Relaxed structures: Fm-3m ZrN(100) on Fm-3m LiI(100)

9 cells of ZrN(100) on 5 of LiI(100), with [01-1] along [01-3]; the film is strained by −2.8% and −2.8% in the plane and +1.1% along its normal. The learned potential PET-MAD placed the film on the substrate, for up to three pairs of terminations. DFT then relaxed up to 6 Å on each side of the interface, with the rest of the substrate held and the rest of the film rigid, and the same atoms of each slab alone.

The interface (35 I, 35 Li, 54 N and 54 Zr atoms), relaxed in r2SCAN+rVV10:
178
Lattice="4.2215 8.443 0 -8.443 4.2215 0 0 0 46.08" pbc="T T F"
I -2.106 2.107 6.522
I -6.327 6.328 6.522
I -2.106 6.328 6.522
I 2.116 6.328 6.522
I -2.106 10.55 6.522
Li -8.438 4.223 6.788
Li -4.216 4.223 6.788
Li 0.005 4.223 6.788
Li -4.216 8.444 6.788
Li 0.005 8.444 6.788
Li -2.097 2.118 9.451
Li -6.319 6.339 9.451
Li -2.097 6.339 9.451
Li 2.124 6.339 9.451
Li -2.097 10.561 9.451
I -8.44 4.219 9.582
I -4.218 4.219 9.582
I 0.003 4.219 9.582
I -4.218 8.441 9.582
I 0.003 8.441 9.582
Li 0 0 12.5
I -2.111 2.111 12.5
Li -4.221 4.221 12.5
Li 0 4.221 12.5
I -6.332 6.332 12.5
I -2.111 6.332 12.5
I 2.111 6.332 12.5
Li -4.221 8.443 12.5
Li 0 8.443 12.5
I -2.111 10.554 12.5
I 0 0 15.485
Li -2.111 2.111 15.485
I -4.221 4.221 15.485
I 0 4.221 15.485
Li -6.332 6.332 15.485
Li -2.111 6.332 15.485
Li 2.111 6.332 15.485
I -4.221 8.443 15.485
I 0 8.443 15.485
Li -2.111 10.554 15.485
Li 0 0 18.471
I -2.111 2.111 18.471
Li -4.221 4.221 18.471
Li 0 4.221 18.471
I -6.332 6.332 18.471
I -2.111 6.332 18.471
I 2.111 6.332 18.471
Li -4.221 8.443 18.471
Li 0 8.443 18.471
I -2.111 10.554 18.471
I -4.225 4.225 21.414
Li -2.08 2.118 21.513
I -0.016 4.235 21.495
Li -6.374 6.329 21.509
Li 2.103 6.338 21.515
Li -2.119 6.373 21.511
I -4.239 8.435 21.494
I 0.006 8.459 21.5
Li -2.108 10.522 21.511
I -4.214 12.655 21.498
Li -4.229 4.222 24.195
I 2.105 6.332 24.428
Li -0.144 0.158 24.498
I -2.089 2.229 24.536
Li 0.137 4.075 24.487
I -6.361 6.222 24.537
I -2.233 6.36 24.535
Li -0.16 8.3 24.521
Li -4.076 8.583 24.474
I -2.003 10.531 24.537
N -0.691 0.688 27.608
N 0.717 3.559 27.61
N -0.662 7.752 27.602
N -3.533 9.16 27.615
N -3.516 2.134 27.756
Zr -1.39 2.811 27.811
N -6.309 3.541 27.755
N -2.108 4.926 27.755
Zr -7.028 5.657 27.81
N -4.901 6.335 27.754
N 2.124 6.345 27.824
Zr -2.786 7.053 27.81
Zr -1.41 9.858 27.81
Zr -4.208 4.234 27.875
Zr 0.006 5.65 27.853
Zr -5.624 8.449 27.854
Zr 1.429 8.463 27.854
Zr -4.201 11.262 27.855
N -4.208 4.234 30.034
N 0.035 5.644 30.048
N 1.425 8.435 30.048
N -5.62 8.478 30.047
N -4.23 11.265 30.047
Zr -0.671 0.753 30.065
Zr -3.498 2.099 30.081
N -1.43 2.848 30.064
Zr -6.343 3.524 30.081
Zr 0.697 3.493 30.065
Zr -2.074 4.946 30.081
N -6.988 5.622 30.065
Zr 2.123 6.346 30.101
Zr -4.92 6.368 30.081
N -2.822 7.013 30.065
Zr -0.728 7.771 30.063
Zr -3.467 9.139 30.065
N -1.374 9.899 30.065
N -0.691 0.716 32.374
N -3.505 2.123 32.374
Zr -1.394 2.827 32.374
N -6.319 3.53 32.374
N 0.717 3.53 32.374
Zr -4.209 4.234 32.374
N -2.098 4.938 32.374
Zr -7.023 5.641 32.374
Zr 0.013 5.641 32.374
N -4.912 6.345 32.374
N 2.124 6.345 32.374
Zr -2.801 7.048 32.374
N -0.691 7.752 32.374
Zr -5.616 8.456 32.374
Zr 1.42 8.456 32.374
N -3.505 9.159 32.374
Zr -1.394 9.863 32.374
Zr -4.209 11.27 32.374
Zr -0.691 0.716 34.688
Zr -3.505 2.123 34.688
N -1.394 2.827 34.688
Zr -6.319 3.53 34.688
Zr 0.717 3.53 34.688
N -4.209 4.234 34.688
Zr -2.098 4.938 34.688
N -7.023 5.641 34.688
N 0.013 5.641 34.688
Zr -4.912 6.345 34.688
Zr 2.124 6.345 34.688
N -2.801 7.048 34.688
Zr -0.691 7.752 34.688
N -5.616 8.456 34.688
N 1.42 8.456 34.688
Zr -3.505 9.159 34.688
N -1.394 9.863 34.688
N -4.209 11.27 34.688
N -0.69 0.714 37.018
N -3.505 2.122 37.018
Zr -1.396 2.826 36.984
N -6.319 3.529 37.018
N 0.717 3.529 37.018
Zr -4.21 4.233 36.984
N -2.098 4.936 37.018
Zr -7.025 5.64 36.984
Zr 0.011 5.64 36.984
N -4.912 6.343 37.018
N 2.124 6.343 37.018
Zr -2.803 7.047 36.984
N -0.69 7.75 37.018
Zr -5.617 8.454 36.984
Zr 1.419 8.454 36.984
N -3.505 9.157 37.018
Zr -1.396 9.861 36.984
Zr -4.21 11.269 36.984
Zr -0.691 0.716 39.195
Zr -3.506 2.123 39.195
Zr -6.32 3.53 39.195
Zr 0.716 3.53 39.195
Zr -2.098 4.937 39.195
Zr -4.913 6.344 39.195
Zr 2.123 6.344 39.195
Zr -0.691 7.752 39.195
Zr -3.506 9.159 39.195
N -1.393 2.826 39.423
N -4.207 4.234 39.423
N -7.022 5.641 39.423
N 0.014 5.641 39.423
N -2.8 7.048 39.423
N -5.615 8.455 39.423
N 1.421 8.455 39.423
N -1.393 9.862 39.423
N -4.208 11.269 39.423

The strained slab of Fm-3m ZrN(100) alone (54 N and 54 Zr atoms), relaxed in r2SCAN+rVV10:
108
Lattice="4.2215 8.443 0 -8.443 4.2215 0 0 0 25.6" pbc="T T F"
N -0.691 0.717 6.942
N -3.505 2.124 6.942
N -6.319 3.531 6.941
N 0.716 3.531 6.941
N -2.098 4.938 6.942
N -4.912 6.346 6.942
N 2.124 6.346 6.941
N -0.691 7.753 6.942
N -3.505 9.16 6.942
Zr -1.394 2.828 7.131
Zr -4.209 4.235 7.131
Zr -7.023 5.642 7.131
Zr 0.013 5.642 7.131
Zr -2.801 7.049 7.131
Zr -5.616 8.456 7.131
Zr 1.42 8.456 7.131
Zr -1.394 9.864 7.131
Zr -4.209 11.271 7.131
Zr -0.691 0.717 9.349
Zr -3.505 2.124 9.35
N -1.394 2.828 9.338
Zr -6.319 3.531 9.349
Zr 0.717 3.531 9.349
N -4.208 4.235 9.338
Zr -2.098 4.938 9.35
N -7.023 5.642 9.338
N 0.013 5.642 9.338
Zr -4.912 6.346 9.349
Zr 2.123 6.345 9.349
N -2.801 7.049 9.337
Zr -0.69 7.753 9.35
N -5.616 8.456 9.338
N 1.42 8.456 9.338
Zr -3.505 9.16 9.349
N -1.394 9.863 9.338
N -4.208 11.271 9.338
N -0.691 0.717 11.643
N -3.505 2.124 11.643
Zr -1.394 2.828 11.643
N -6.319 3.531 11.643
N 0.717 3.531 11.643
Zr -4.209 4.235 11.643
N -2.098 4.938 11.643
Zr -7.023 5.642 11.643
Zr 0.013 5.642 11.643
N -4.912 6.346 11.643
N 2.124 6.345 11.643
Zr -2.801 7.049 11.643
N -0.691 7.753 11.643
Zr -5.616 8.456 11.643
Zr 1.42 8.456 11.643
N -3.505 9.16 11.643
Zr -1.394 9.863 11.643
Zr -4.209 11.271 11.643
Zr -0.691 0.717 13.957
Zr -3.505 2.124 13.957
N -1.394 2.828 13.957
Zr -6.319 3.531 13.957
Zr 0.717 3.531 13.957
N -4.209 4.235 13.957
Zr -2.098 4.938 13.957
N -7.023 5.642 13.957
N 0.013 5.642 13.957
Zr -4.912 6.346 13.957
Zr 2.124 6.345 13.957
N -2.801 7.049 13.957
Zr -0.691 7.753 13.957
N -5.616 8.456 13.957
N 1.42 8.456 13.957
Zr -3.505 9.16 13.957
N -1.394 9.863 13.957
N -4.209 11.271 13.957
N -0.69 0.715 16.287
N -3.505 2.122 16.287
Zr -1.396 2.826 16.253
N -6.319 3.529 16.287
N 0.717 3.529 16.287
Zr -4.21 4.234 16.253
N -2.098 4.937 16.287
Zr -7.025 5.641 16.253
Zr 0.011 5.641 16.253
N -4.912 6.344 16.287
N 2.124 6.344 16.287
Zr -2.803 7.048 16.253
N -0.69 7.751 16.287
Zr -5.617 8.455 16.253
Zr 1.418 8.455 16.253
N -3.505 9.158 16.287
Zr -1.396 9.862 16.253
Zr -4.21 11.269 16.253
Zr -0.691 0.716 18.464
Zr -3.506 2.124 18.464
Zr -6.32 3.531 18.464
Zr 0.716 3.531 18.464
Zr -2.098 4.938 18.464
Zr -4.913 6.345 18.464
Zr 2.123 6.345 18.464
Zr -0.691 7.752 18.464
Zr -3.506 9.159 18.464
N -1.393 2.827 18.692
N -4.207 4.234 18.692
N -7.022 5.641 18.692
N 0.014 5.641 18.692
N -2.8 7.048 18.692
N -5.615 8.456 18.692
N 1.421 8.456 18.692
N -1.393 9.863 18.692
N -4.207 11.27 18.692
